Relaxed structures from a DFT study of these cases:
- an O vacancy with added N near the interface of amorphous HfO2 on amorphous In2O3
- an O vacancy near the interface of amorphous HfO2 on amorphous In2O3

They can include metastable forms and reference structures, such as a clean host or a free molecule. Learned potentials proposed many of the starting structures, and made any amorphous part.

A periodic cell (Hf40In52NO157, charge +1), relaxed in HSE06:
250
Lattice="11 0 0 0 11 0 0 0 26.2338" pbc="T T T"
O 10.859 9.462 0.004
Hf 7.71 8.082 0.216
Hf 5.6 5.428 0.31
O 9.513 7.129 0.285
O 5.779 9.425 0.3
O 10.979 4.513 0.378
In 1.807 5.615 0.488
O 3.897 6.384 0.48
O 1.007 0.814 0.594
In 9.807 0.199 0.673
O 7.697 0.855 0.769
O 2.681 3.629 1.001
O 2.722 9.656 1.114
In 4.21 8.244 1.315
In 5.685 0.317 1.409
In 0.713 2.874 1.431
O 3.743 1.247 1.615
O 6.511 7.065 1.566
O 8.631 9.334 1.647
In 10.747 8.266 1.859
O 9.858 1.952 1.955
In 7.883 2.83 2.044
O 1.518 7.133 2.01
O 5.557 4.575 2.104
In 2.066 0.131 2.455
O 6.068 1.989 2.653
In 4.176 3.052 2.689
O 0.907 4.663 2.898
O 0.22 10.07 3.034
O 8.17 4.667 3.155
O 1.288 1.915 3.319
O 4.27 7.5 3.332
In 7.485 9.292 3.322
O 5.604 10.206 3.272
In 6.344 6.02 3.422
In 10.104 5.33 3.595
In 2.357 6.412 3.728
O 10.03 7.413 3.686
In 10.226 1.513 4.012
O 8.194 2.024 4.117
O 3.453 4.519 4.123
O 7.154 7.633 4.393
O 2.641 10.571 4.53
In 6.288 0.977 4.617
In 1.563 3.581 4.629
O 4.305 2.046 4.661
In 4.209 9.068 4.799
O 10.385 3.465 4.916
In 0.755 9.57 5.005
O 7.873 10.48 4.956
O 2.227 8.03 5.182
In 8.082 3.757 5.301
O 6.291 5.11 5.382
O 1.273 5.586 5.51
In 8.896 7.553 5.553
O 10.689 0.464 5.714
O 9.172 5.537 5.673
In 4.729 3.755 5.819
O 5.051 10.729 6.147
In 3.179 0.895 6.151
O 6.64 2.485 6.231
O 1.803 2.557 6.418
O 10.311 8.88 6.412
O 4.579 7.979 6.616
In 8.973 10.548 6.677
In 10.761 4.844 6.842
In 2.582 6.748 6.892
O 7.568 7.896 7.127
O 4.105 5.261 7.183
In 5.946 6.4 7.186
O 4.179 2.394 7.479
In 0.323 1.621 7.584
O 9.837 3.162 7.717
O 1.87 10.958 7.672
In 5.652 9.444 7.852
In 6.009 1.492 7.95
O 1.488 5.036 8.108
O 7.382 10.838 8.067
O 10.096 0.119 8.41
O 1.525 7.726 8.373
In 2.935 3.675 8.55
O 9.81 6.01 8.471
O 7.179 5.218 8.614
In 0.437 9.44 8.58
O 4.689 0.012 9.026
In 8.189 7.279 9.039
O 5.933 7.778 9.075
O 1.519 2.205 9.403
In 9.029 4.047 9.432
In 0.61 6.223 9.545
O 9.643 8.816 9.623
In 2.702 0.421 9.666
O 6.459 2.35 9.756
In 8.613 10.89 9.999
O 4.04 4.383 10.089
In 6.06 4.404 10.19
O 1.44 9.97 10.429
O 9.416 1.903 10.648
O 10.706 4.604 10.566
O 6.683 10.061 10.843
In 5.541 0.842 10.97
O 7.947 7.377 11.137
In 5.697 8.031 11.143
In 0.409 2.743 11.182
O 7.926 4.31 11.278
O 3.611 7.439 11.259
O 3.576 1.189 11.432
O 0.617 7.106 11.401
O 5.798 5.91 11.678
In 9.78 8.25 11.721
In 3.731 5.428 11.942
In 2.054 8.612 11.878
O 1.955 4.265 12.02
O 9.078 10.248 11.997
In 8.345 2.604 12.424
O 6.825 1.188 12.519
In 7.699 5.937 12.68
O 0.947 1.481 12.834
In 0.223 5.403 12.758
O 10.279 3.582 13.026
In 2.979 2.44 13.088
O 4.596 3.707 13.081
O 5.847 8.697 13.162
O 0.229 9.025 13.245
In 7.234 10.251 13.185
O 9.566 6.775 13.291
In 10.461 10.955 13.332
O 3.145 9.138 13.555
O 9.218 1.487 14.049
O 4.024 6.124 14.119
O 7.265 3.516 14.175
O 6.781 6.076 14.522
O 0.836 6.421 14.549
O 1.626 3.753 14.556
O 3.569 1.132 14.702
Hf 0.101 2.565 14.701
Hf 5.471 4.393 14.738
Hf 4.542 8.13 14.695
O 8.781 9.27 14.669
In 2.255 10.48 14.816
Hf 10.498 7.976 15.029
O 6.818 0.309 15.151
O 0.434 0.455 15.179
Hf 2.439 5.549 15.448
Hf 7.892 2.193 15.6
O 9.69 3.551 15.727
O 1.183 8.865 15.741
O 6.202 8.444 15.83
O 3.723 3.981 15.872
O 3.845 9.787 16.094
Hf 4.911 0.627 16.223
O 9.277 6.516 16.214
O 3.29 7.251 16.228
O 5.896 2.584 16.263
Hf 7.195 6.846 16.405
Hf 8.015 10.033 16.456
O 9.011 0.817 16.63
O 5.772 5.396 16.651
O 0.89 2.205 16.829
O 10.053 9.478 16.94
Hf 10.922 0.479 17.302
Hf 9.383 4.73 17.282
O 1.684 4.979 17.27
Hf 2.633 3.11 17.378
Hf 2.295 8.533 17.408
O 8.023 3.225 17.486
O 6.213 10.673 17.506
O 3.593 1.165 17.708
O 7.878 8.358 17.744
Hf 6.231 4.005 17.963
O 1.527 10.476 18.044
O 0.614 7.518 18.061
O 7.667 5.622 18.219
O 4.37 3.495 18.462
O 3.18 6.528 18.748
O 10.58 4.504 18.806
Hf 9.899 8.579 18.818
O 8.484 10.381 18.826
Hf 6.593 9.624 19.145
O 10.468 1.376 19.15
Hf 1.188 5.854 19.236
O 3.224 9.043 19.224
O 2.019 3.207 19.413
O 5.856 7.782 19.364
Hf 3.048 0.054 19.454
O 9.025 7.17 19.915
O 5.019 10.671 19.946
O 6.145 4.399 20.046
N 3.124 5.681 19.989
Hf 0.147 3.009 20.21
Hf 7.145 6.339 20.211
O 10.454 9.817 20.283
Hf 4.036 3.612 20.428
Hf 3.987 7.486 20.447
Hf 9.01 0.525 20.451
O 7.231 1.712 20.618
O 0.487 7.382 20.564
O 3.67 1.602 20.805
O 7.228 10.168 21.071
O 0.318 4.87 21.163
O 1.891 10.725 21.186
O 9.53 2.434 21.349
O 8.445 5.071 21.281
O 5.482 6.6 21.481
Hf 5.657 0.732 21.581
Hf 0.86 9.031 21.708
Hf 7.436 3.431 21.826
Hf 9.9 6.488 21.826
O 1.046 2.417 22.006
O 3.14 4.48 22.006
O 7.803 7.509 22.028
O 2.786 8.026 21.986
O 5.376 2.795 22.121
O 9.334 0.062 22.394
O 10.019 8.456 22.627
O 4.245 10.884 22.749
Hf 2.471 1.027 22.825
Hf 8.043 9.485 22.886
Hf 1.307 4.397 23.028
O 0.7 6.433 23.131
O 6.447 4.735 23.179
Hf 10.217 1.721 23.319
Hf 6.421 6.763 23.358
O 6.77 0.272 23.525
O 8.189 2.716 23.526
Hf 4.436 4.306 23.59
O 6.152 8.792 23.644
O 0.817 0.553 23.847
O 1.156 8.995 23.797
O 2.988 2.739 23.864
O 9.302 6.208 23.91
O 4.507 6.363 23.892
O 10.732 3.595 23.993
Hf 2.602 7.267 23.969
O 2.477 5.174 24.502
Hf 5.008 10.254 24.548
Hf 10.464 7.827 24.678
O 8.58 8.944 24.793
O 3.136 0.378 24.888
O 3.5 8.857 24.927
O 9.347 1.076 25.057
Hf 7.417 1.719 25.119
In 9.397 4.668 25.309
O 6.882 6.513 25.368
O 4.976 3.822 25.492
Hf 1.748 10.068 25.538
O 5.475 1.069 25.6
O 1.256 7.303 25.572
In 3.531 2.197 25.893
O 7.826 3.57 26.206

A periodic cell (Hf40In52NO157, net moment 1 μB), relaxed in HSE06:
250
Lattice="11 0 0 0 11 0 0 0 26.2338" pbc="T T T"
O 10.882 9.494 0.02
Hf 7.735 8.115 0.246
Hf 5.57 5.494 0.337
O 9.537 7.135 0.287
O 5.822 9.473 0.286
O 0.031 4.543 0.384
O 3.883 6.464 0.526
O 1.077 0.845 0.586
In 1.815 5.683 0.556
In 9.877 0.243 0.661
O 7.765 0.844 0.797
O 2.731 3.669 1.005
O 2.775 9.691 1.112
In 5.735 0.356 1.414
In 0.778 2.913 1.442
In 4.286 8.304 1.392
O 3.788 1.281 1.626
O 6.496 7.153 1.636
O 8.666 9.3 1.707
O 9.924 1.979 1.935
In 10.735 8.306 1.904
In 7.953 2.862 2.052
O 5.581 4.62 2.12
O 1.498 7.197 2.072
In 2.121 0.155 2.458
O 6.123 2.033 2.648
In 4.208 3.081 2.704
O 0.998 4.721 2.911
O 8.303 4.731 2.988
O 0.233 10.141 3.056
O 1.364 1.947 3.314
O 5.646 10.215 3.255
In 6.582 5.917 3.434
O 4.202 7.587 3.375
In 7.481 9.222 3.361
In 10.169 5.329 3.637
In 2.363 6.453 3.785
O 10.086 7.434 3.767
In 10.293 1.482 3.961
O 8.257 2.045 4.125
O 3.496 4.524 4.169
O 7.213 7.57 4.462
O 2.664 10.574 4.523
In 6.342 0.981 4.579
O 4.358 2.03 4.66
In 1.594 3.611 4.665
O 10.451 3.439 4.83
In 4.205 9.072 4.858
In 0.78 9.579 5.023
O 7.888 10.468 4.955
O 2.227 8.047 5.287
O 6.418 5.018 5.409
In 8.296 3.585 5.565
O 1.289 5.589 5.567
In 8.973 7.51 5.644
O 10.704 0.463 5.694
O 9.223 5.484 5.674
In 4.797 3.741 5.815
In 3.202 0.888 6.136
O 6.685 2.396 6.24
O 5.076 10.706 6.172
O 1.823 2.544 6.434
O 10.355 8.9 6.459
O 4.625 7.94 6.63
In 8.99 10.546 6.669
In 10.767 4.929 6.992
In 2.611 6.736 6.983
In 6.013 6.357 7.139
O 4.173 5.229 7.213
O 7.59 7.862 7.169
In 0.33 1.58 7.534
O 4.207 2.366 7.464
O 9.637 3.113 7.453
O 1.885 10.914 7.625
In 5.99 1.375 7.884
In 5.71 9.35 7.874
O 1.556 5.013 8.137
O 7.397 10.767 8.069
O 10.062 6.424 8.292
O 10.12 0.103 8.391
In 2.958 3.615 8.545
O 1.66 7.69 8.546
O 7.268 5.147 8.598
In 0.389 9.297 8.58
O 4.703 10.964 9.009
In 8.269 7.168 9.065
O 5.945 7.672 9.096
O 1.504 2.169 9.367
In 8.705 3.505 9.353
In 2.666 0.358 9.606
O 6.609 2.375 9.61
In 0.67 6.071 9.688
O 9.575 8.858 9.677
O 10.441 4.371 10.015
In 8.618 10.794 9.991
O 4.045 4.216 10.157
In 6.033 4.472 10.167
O 1.383 9.969 10.427
O 9.316 1.802 10.621
O 6.681 10.001 10.825
In 5.589 0.802 10.863
In 0.358 2.893 11.092
O 7.932 7.3 11.156
In 5.679 7.996 11.15
O 3.619 1.131 11.329
O 7.819 4.248 11.3
O 3.576 7.431 11.264
O 0.468 7.149 11.429
O 1.672 4.726 11.546
O 5.736 5.894 11.708
In 9.696 8.264 11.788
In 3.653 5.417 11.938
In 1.997 8.592 11.853
O 9.038 10.274 12.053
In 8.278 2.576 12.42
O 6.745 1.17 12.489
O 0.969 1.6 12.727
In 7.671 5.866 12.707
O 10.229 3.677 12.865
In 0.228 5.502 12.936
In 3.05 2.215 13.026
O 4.42 3.707 13.101
O 5.814 8.686 13.165
In 7.194 10.244 13.207
In 10.494 -0.001 13.31
O 0.192 9.054 13.268
O 9.506 6.785 13.369
O 3.096 9.093 13.541
O 9.269 1.561 14.002
O 7.181 3.466 14.15
O 1.571 3.952 14.244
O 3.971 6.093 14.157
O 6.734 6.003 14.543
O 3.65 1.008 14.59
Hf 0.111 2.663 14.595
O 0.778 6.444 14.725
Hf 4.502 8.105 14.695
O 8.725 9.276 14.67
Hf 5.391 4.324 14.779
In 2.237 10.44 14.829
O 6.89 0.348 15.131
O 0.504 0.555 15.119
Hf 10.433 8.026 15.096
Hf 2.429 5.51 15.514
Hf 7.925 2.211 15.595
O 9.661 3.64 15.634
O 1.177 8.839 15.702
O 6.15 8.415 15.814
O 3.582 3.863 15.912
O 3.85 9.763 16.071
Hf 4.923 0.628 16.185
O 5.89 2.604 16.238
O 9.232 6.542 16.242
O 3.331 7.201 16.32
Hf 7.151 6.843 16.405
Hf 8.08 10.073 16.464
O 9.123 0.835 16.584
O 0.859 2.459 16.604
O 5.701 5.372 16.664
O 10.037 9.379 16.902
Hf 9.381 4.747 17.268
Hf 0.061 0.769 17.399
O 8.02 3.248 17.446
O 1.782 5.088 17.395
Hf 2.25 8.532 17.363
O 6.266 10.732 17.464
O 3.628 1.179 17.593
Hf 2.558 3.107 17.63
O 7.808 8.385 17.744
O 1.51 10.413 17.853
Hf 6.229 4.01 17.972
O 0.668 7.48 18.147
O 7.649 5.637 18.204
O 4.387 3.46 18.512
O 10.593 4.453 18.771
Hf 9.919 8.627 18.811
O 1.45 1.64 18.931
O 8.489 10.359 18.854
O 10.047 1.546 19.046
Hf 6.58 9.685 19.111
O 3.138 8.969 19.199
Hf 2.869 0.145 19.342
Hf 1.176 5.801 19.373
O 5.843 7.863 19.409
O 2.058 3.838 19.612
N 3.295 6.016 19.751
O 4.909 10.729 19.797
O 9.073 7.182 19.894
O 6.134 4.516 20.02
Hf 0.209 2.911 20.131
Hf 7.161 6.405 20.205
O 10.543 9.88 20.24
Hf 4.049 3.873 20.448
Hf 8.901 0.607 20.455
O 7.185 1.834 20.585
Hf 4.073 7.695 20.561
O 3.647 1.754 20.679
O 0.53 7.385 20.672
O 7.12 10.302 21.07
O 0.261 4.89 21.181
O 1.987 10.727 21.23
Hf 5.478 0.905 21.319
O 8.408 5.131 21.303
O 9.573 2.463 21.353
O 5.515 6.636 21.528
Hf 0.858 9.076 21.731
Hf 7.416 3.502 21.861
Hf 9.895 6.529 21.853
O 1.079 2.453 22
O 5.311 2.954 22.046
O 3.13 4.764 22.005
O 7.816 7.583 21.998
O 2.804 8.055 22.063
O 9.323 0.099 22.374
O 10.029 8.508 22.644
O 4.392 0.08 22.747
Hf 2.483 1.081 22.819
Hf 8.02 9.562 22.915
Hf 1.295 4.444 23.033
O 6.462 4.762 23.239
O 0.647 6.447 23.216
Hf 10.232 1.762 23.296
Hf 6.505 6.794 23.391
O 8.154 2.675 23.494
Hf 4.424 4.4 23.615
O 6.114 8.804 23.596
O 6.948 0.159 23.825
O 0.839 0.584 23.817
O 2.993 2.826 23.819
O 1.162 9.019 23.827
O 9.226 6.25 23.913
O 10.711 3.644 23.986
O 4.566 6.424 23.97
Hf 2.634 7.305 24.027
O 2.489 5.222 24.519
Hf 5.077 10.313 24.555
Hf 10.48 7.853 24.687
O 8.576 8.928 24.794
O 3.165 0.431 24.857
O 3.53 8.924 24.912
O 9.435 1.153 25.073
Hf 7.474 1.711 25.152
In 9.42 4.733 25.355
O 6.889 6.553 25.429
O 4.964 3.901 25.509
Hf 1.792 10.099 25.548
O 5.489 1.158 25.635
O 1.283 7.358 25.611
In 3.566 2.239 25.89
O 7.88 3.587 26.212

A periodic cell (Hf40In52NO157, net moment 1 μB), relaxed in HSE06:
250
Lattice="11 0 0 0 11 0 0 0 26.2338" pbc="T T T"
O 10.871 9.5 0.022
Hf 7.712 8.12 0.245
O 9.517 7.168 0.296
O 5.78 9.458 0.297
O 10.996 4.543 0.401
Hf 5.573 5.511 0.357
O 3.872 6.458 0.516
In 9.826 0.234 0.641
O 1.04 0.857 0.574
In 1.79 5.682 0.578
O 7.733 0.851 0.742
O 2.711 3.678 0.986
O 2.733 9.72 1.096
In 5.725 0.35 1.405
In 0.759 2.903 1.425
In 4.209 8.312 1.373
O 3.781 1.293 1.608
O 6.52 7.115 1.626
O 8.641 9.33 1.698
O 9.899 1.962 1.921
In 10.724 8.32 1.909
In 7.943 2.858 2.047
O 5.574 4.615 2.128
O 1.507 7.229 2.065
In 2.105 0.166 2.456
O 6.118 2.026 2.633
In 4.202 3.08 2.706
O 1.009 4.747 2.901
O 8.304 4.729 2.961
O 0.22 10.152 3.07
O 1.354 1.958 3.295
O 5.646 10.227 3.259
In 6.595 5.905 3.438
O 4.188 7.604 3.355
In 7.476 9.225 3.367
In 10.165 5.322 3.626
In 2.354 6.46 3.786
O 10.071 7.428 3.752
In 10.281 1.465 3.949
O 8.248 2.044 4.12
O 3.49 4.524 4.169
O 7.208 7.569 4.46
O 2.663 10.58 4.514
In 6.341 0.98 4.577
O 4.36 2.032 4.654
In 1.584 3.615 4.662
O 10.445 3.431 4.792
In 4.208 9.075 4.854
In 0.787 9.589 5.036
O 7.896 10.47 4.953
O 2.23 8.049 5.288
O 6.426 5.012 5.407
In 8.308 3.572 5.575
O 1.283 5.589 5.569
In 8.974 7.505 5.64
O 10.702 0.465 5.693
O 9.232 5.478 5.672
In 4.799 3.741 5.813
In 3.205 0.888 6.135
O 6.685 2.393 6.238
O 5.077 10.706 6.166
O 1.819 2.538 6.423
O 10.357 8.892 6.454
O 4.633 7.939 6.623
In 8.994 10.537 6.672
In 10.769 4.938 7.011
In 2.617 6.733 6.985
In 6.018 6.352 7.143
O 4.18 5.228 7.211
O 7.598 7.853 7.171
O 9.641 3.109 7.439
In 0.338 1.57 7.535
O 4.208 2.365 7.459
O 1.891 10.906 7.618
In 5.991 1.368 7.879
In 5.716 9.342 7.877
O 1.57 5.011 8.136
O 7.4 10.761 8.062
O 10.077 6.431 8.308
O 10.129 0.09 8.392
O 1.672 7.684 8.55
In 2.963 3.608 8.552
O 7.274 5.139 8.594
In 0.388 9.279 8.597
O 4.708 10.955 9
In 8.275 7.16 9.071
O 5.945 7.66 9.097
In 8.707 3.488 9.349
O 1.515 2.155 9.367
In 2.672 0.338 9.603
O 6.614 2.366 9.604
In 0.694 6.058 9.706
O 9.575 8.851 9.687
O 10.456 4.347 9.984
In 8.624 10.782 9.996
O 4.051 4.204 10.163
In 6.04 4.466 10.166
O 1.391 9.957 10.437
O 9.32 1.786 10.615
O 6.697 9.991 10.808
In 5.606 0.785 10.858
In 0.366 2.885 11.092
O 7.927 7.287 11.158
In 5.689 7.984 11.158
O 3.635 1.104 11.323
O 7.831 4.239 11.288
O 3.583 7.425 11.274
O 0.467 7.163 11.431
O 1.664 4.746 11.519
O 5.74 5.876 11.716
In 9.691 8.249 11.807
In 3.655 5.404 11.947
In 2.007 8.587 11.878
O 9.051 10.258 12.065
In 8.29 2.569 12.415
O 6.76 1.157 12.486
O 0.978 1.595 12.73
In 7.674 5.846 12.716
O 10.236 3.663 12.851
In 0.214 5.496 12.928
In 3.068 2.161 13.028
O 4.404 3.685 13.117
O 5.821 8.695 13.166
In 7.21 10.239 13.227
O 0.21 9.044 13.318
In 10.508 10.989 13.317
O 9.496 6.77 13.366
O 3.092 9.081 13.574
O 9.282 1.56 13.999
O 7.187 3.488 14.13
O 3.992 6.083 14.144
O 1.56 3.964 14.236
O 3.619 0.985 14.615
Hf 0.131 2.646 14.603
O 6.74 6.014 14.556
O 0.786 6.477 14.675
Hf 4.512 8.111 14.716
O 8.751 9.289 14.698
Hf 5.387 4.345 14.778
In 2.236 10.376 14.928
O 6.898 0.369 15.132
O 0.507 0.518 15.124
Hf 10.478 8.046 15.13
Hf 2.41 5.528 15.483
Hf 7.928 2.229 15.581
O 9.68 3.646 15.619
O 6.177 8.422 15.824
O 1.214 8.781 15.828
O 3.587 3.9 15.933
O 3.908 9.759 16.087
Hf 4.917 0.63 16.187
O 5.893 2.631 16.232
O 9.243 6.553 16.245
O 3.324 7.205 16.283
Hf 7.164 6.854 16.41
Hf 8.088 10.114 16.473
O 9.127 0.88 16.582
O 0.89 2.412 16.595
O 5.706 5.383 16.676
O 10.067 9.509 16.933
Hf 9.394 4.747 17.246
O 1.639 5.063 17.297
Hf 0.076 0.709 17.387
O 8.023 3.267 17.43
Hf 2.286 8.401 17.534
O 6.255 10.737 17.458
O 3.657 1.198 17.613
Hf 2.544 3.173 17.619
O 7.86 8.401 17.743
O 1.532 10.387 17.925
Hf 6.226 4.007 17.967
O 0.508 7.496 18.122
O 7.641 5.637 18.222
O 4.384 3.471 18.554
O 10.559 4.416 18.775
Hf 9.854 8.65 18.797
O 8.453 10.418 18.83
O 1.532 1.736 18.959
O 10.124 1.514 19.055
Hf 6.561 9.72 19.118
N 2.967 6.673 19.166
Hf 1.06 5.851 19.345
O 3.225 9.152 19.259
Hf 2.93 0.21 19.361
O 5.861 7.88 19.396
O 2.147 4.011 19.605
O 9.051 7.185 19.912
O 5.002 10.804 19.903
Hf 0.247 2.927 20.127
O 6.143 4.452 20.062
Hf 7.153 6.392 20.198
O 10.458 9.882 20.27
Hf 8.962 0.588 20.449
Hf 4.109 3.631 20.529
Hf 4.047 7.722 20.508
O 7.228 1.795 20.634
O 0.497 7.416 20.667
O 3.649 1.706 20.823
O 7.19 10.235 21.076
O 0.249 4.902 21.177
O 1.904 10.764 21.22
O 9.616 2.457 21.345
O 8.417 5.135 21.3
O 5.458 6.631 21.465
Hf 5.658 0.768 21.566
Hf 0.833 9.104 21.734
Hf 7.441 3.493 21.846
O 3.215 4.735 21.938
Hf 9.889 6.531 21.858
O 1.113 2.48 21.984
O 7.787 7.576 22.015
O 2.774 8.071 22.028
O 5.386 2.845 22.149
O 9.332 0.105 22.402
O 10.001 8.508 22.658
O 4.264 10.925 22.739
Hf 2.492 1.071 22.805
Hf 8.044 9.544 22.898
Hf 1.324 4.447 22.989
O 6.44 4.794 23.191
O 0.669 6.456 23.178
Hf 10.244 1.772 23.291
Hf 6.441 6.814 23.372
O 6.786 0.314 23.534
O 8.22 2.766 23.516
Hf 4.422 4.412 23.62
O 6.139 8.843 23.628
O 0.838 0.598 23.83
O 3.014 2.829 23.801
O 1.133 9.029 23.831
O 9.258 6.249 23.93
O 4.527 6.46 23.931
O 10.776 3.642 23.989
Hf 2.592 7.314 24
O 2.505 5.223 24.471
Hf 5.016 10.302 24.554
Hf 10.46 7.861 24.706
O 8.561 8.987 24.812
O 3.154 0.461 24.872
O 3.486 8.934 24.917
O 9.379 1.118 25.031
Hf 7.451 1.753 25.112
In 9.428 4.693 25.314
O 6.861 6.571 25.397
O 4.987 3.908 25.51
Hf 1.753 10.148 25.531
O 5.498 1.125 25.601
O 1.25 7.316 25.598
In 3.572 2.263 25.881
O 7.875 3.565 26.188

A periodic cell (Hf40In52NO157, charge -1), relaxed in HSE06:
250
Lattice="11 0 0 0 11 0 0 0 26.2338" pbc="T T T"
O 7.802 3.628 0.032
O 10.864 9.477 0.03
O 9.529 7.133 0.311
Hf 7.713 8.069 0.253
O 5.771 9.374 0.338
Hf 5.684 5.39 0.358
O 10.974 4.523 0.451
In 1.836 5.6 0.503
O 3.963 6.339 0.492
O 1.052 0.848 0.566
In 9.817 0.19 0.676
O 7.723 0.842 0.783
O 2.715 3.616 1.015
O 2.688 9.708 1.075
In 4.071 8.228 1.271
In 5.715 0.285 1.429
In 0.752 2.869 1.426
O 3.78 1.237 1.637
O 6.681 6.932 1.604
O 8.644 9.328 1.676
O 9.903 1.929 1.934
In 10.793 8.263 1.863
O 1.612 7.191 2.011
In 7.928 2.806 2.065
O 5.59 4.543 2.162
In 2.098 0.143 2.448
O 6.108 1.965 2.663
In 4.199 3.037 2.716
O 1.024 4.737 2.922
O 0.244 10.1 3.065
O 8.277 4.608 3.167
O 1.358 1.934 3.306
O 4.249 7.56 3.287
O 5.678 10.192 3.308
In 7.531 9.218 3.367
In 6.562 5.894 3.453
In 10.181 5.309 3.631
O 10.098 7.406 3.711
In 2.398 6.413 3.754
In 10.299 1.436 3.96
O 8.264 1.946 4.118
O 3.497 4.517 4.179
O 7.237 7.559 4.447
O 2.705 10.547 4.506
In 6.354 0.948 4.59
O 4.35 2.034 4.664
In 1.584 3.601 4.67
O 10.442 3.407 4.789
In 4.263 9.049 4.785
In 0.832 9.559 5.029
O 7.925 10.41 4.99
O 2.277 8.005 5.242
In 8.3 3.603 5.448
O 6.405 5.047 5.425
O 1.274 5.571 5.58
In 8.995 7.507 5.623
O 10.747 0.436 5.694
O 9.257 5.486 5.69
In 4.8 3.749 5.818
In 3.226 0.879 6.123
O 6.698 2.438 6.194
O 5.138 10.757 6.163
O 1.841 2.53 6.423
O 10.403 8.864 6.448
O 4.686 7.971 6.573
In 9.043 10.52 6.681
In 10.769 4.926 7.038
In 2.61 6.709 6.961
In 6.032 6.372 7.141
O 4.188 5.248 7.223
O 7.633 7.874 7.172
O 9.676 3.094 7.444
In 0.357 1.577 7.536
O 4.23 2.377 7.459
O 1.926 10.898 7.59
In 6.027 1.377 7.818
In 5.768 9.357 7.833
O 1.583 5 8.147
O 7.447 10.784 8.072
O 10.1 6.431 8.34
O 10.177 0.079 8.395
O 1.696 7.669 8.535
In 2.981 3.604 8.56
O 7.29 5.167 8.596
In 0.41 9.258 8.592
O 4.747 10.958 8.948
In 8.295 7.169 9.074
O 5.952 7.68 9.076
In 8.725 3.491 9.334
O 1.544 2.146 9.365
O 6.639 2.397 9.546
In 2.706 0.325 9.559
In 0.724 6.047 9.73
O 9.589 8.866 9.691
O 10.48 4.33 9.982
In 8.672 10.804 10.004
O 4.064 4.187 10.185
In 6.049 4.486 10.153
O 1.429 9.949 10.392
O 9.318 1.804 10.61
In 5.651 0.816 10.764
O 6.691 10 10.816
In 0.398 2.888 11.107
In 5.671 8.002 11.131
O 7.933 7.31 11.158
O 3.69 1.069 11.266
O 7.827 4.261 11.288
O 3.57 7.449 11.267
O 0.457 7.182 11.434
O 1.675 4.805 11.514
O 5.74 5.907 11.695
In 9.69 8.281 11.812
In 1.986 8.615 11.873
In 3.661 5.439 11.951
O 9.008 10.285 12.076
O 6.723 1.222 12.444
In 8.296 2.593 12.409
In 7.671 5.874 12.709
O 1.127 1.764 12.758
O 10.229 3.702 12.844
In 3.178 2.155 12.942
In 0.238 5.533 12.961
O 4.413 3.739 13.115
O 5.796 8.693 13.147
In 7.107 10.286 13.152
O 0.187 9.044 13.304
O 9.495 6.788 13.386
O 3.101 9.119 13.548
In 10.192 10.808 13.697
O 9.274 1.618 14.002
O 7.173 3.462 14.161
O 4.005 6.134 14.17
O 1.5 4.13 14.279
Hf 0.173 2.695 14.543
O 3.695 1.018 14.581
O 6.744 6.004 14.554
O 8.772 9.383 14.631
O 0.813 6.553 14.72
Hf 4.501 8.144 14.717
Hf 5.391 4.353 14.799
In 2.241 10.485 14.807
O 6.896 0.366 15.112
O 0.518 0.602 15.119
Hf 10.462 8.011 15.152
Hf 2.43 5.565 15.527
Hf 7.947 2.224 15.601
O 9.681 3.623 15.632
O 1.173 8.935 15.742
O 6.207 8.439 15.777
O 3.593 3.922 15.927
O 3.851 9.813 16.085
Hf 4.92 0.663 16.215
O 9.219 6.526 16.24
O 5.9 2.621 16.269
O 3.318 7.279 16.314
Hf 7.158 6.837 16.424
Hf 8.047 10.073 16.483
O 9.159 0.807 16.556
O 0.926 2.51 16.576
O 5.722 5.369 16.689
O 9.954 9.257 16.871
Hf 9.401 4.73 17.266
O 1.696 5.126 17.343
Hf 0.099 0.889 17.422
Hf 2.254 8.608 17.399
O 8.055 3.22 17.461
O 6.269 10.749 17.451
O 3.654 1.266 17.625
Hf 2.578 3.208 17.683
O 7.752 8.379 17.78
O 1.451 10.499 17.903
Hf 6.251 3.975 17.984
O 0.633 7.569 18.122
O 7.661 5.619 18.206
O 4.37 3.622 18.591
O 10.577 4.478 18.792
Hf 9.879 8.637 18.825
O 8.496 10.4 18.807
O 1.505 1.79 18.958
O 10.089 1.581 19.08
Hf 6.586 9.733 19.144
O 3.166 9.169 19.171
Hf 1.157 5.91 19.341
Hf 2.917 0.266 19.413
N 3.155 6.391 19.549
O 5.878 7.936 19.544
O 2.089 4.031 19.629
O 4.966 10.812 19.786
O 9.048 7.184 19.907
O 6.204 4.485 20.02
Hf 0.234 2.98 20.177
Hf 7.16 6.377 20.203
Hf 4.031 4.723 20.285
O 10.448 9.897 20.284
Hf 8.943 0.587 20.475
Hf 3.995 7.86 20.518
O 7.207 1.805 20.608
O 0.459 7.427 20.657
O 3.618 1.612 20.91
O 7.182 10.269 21.078
O 0.242 4.891 21.222
O 1.887 10.715 21.215
O 8.423 5.098 21.291
Hf 5.486 0.912 21.424
O 9.587 2.442 21.394
O 5.258 6.391 21.35
Hf 0.788 9.09 21.758
Hf 7.457 3.439 21.899
Hf 9.889 6.474 21.857
O 1.075 2.443 22.017
O 3.147 4.598 22.049
O 7.67 7.506 21.991
O 2.74 8.112 22.068
O 9.316 0.076 22.422
O 5.498 2.72 22.417
O 9.943 8.45 22.644
O 4.368 10.905 22.743
Hf 2.545 1.06 22.758
Hf 7.994 9.515 22.909
Hf 1.312 4.396 23.051
O 6.468 4.787 23.183
O 0.689 6.438 23.171
Hf 10.264 1.719 23.325
Hf 6.321 6.779 23.361
O 8.24 2.746 23.585
Hf 4.464 4.25 23.593
O 6.059 8.799 23.56
O 6.927 0.144 23.815
O 0.864 0.54 23.818
O 1.078 8.988 23.845
O 2.98 2.765 23.869
O 9.303 6.176 23.935
O 4.444 6.358 23.852
Hf 2.559 7.262 24
O 10.78 3.574 24.058
O 2.441 5.169 24.563
Hf 5.031 10.268 24.57
Hf 10.439 7.807 24.701
O 3.181 0.394 24.842
O 8.547 8.897 24.799
O 3.469 8.868 24.946
O 9.409 1.122 25.095
Hf 7.439 1.677 25.128
In 9.414 4.628 25.334
O 6.817 6.578 25.342
O 4.994 3.834 25.509
Hf 1.727 10.14 25.484
O 1.231 7.284 25.614
O 5.472 1.087 25.657
In 3.558 2.192 25.901
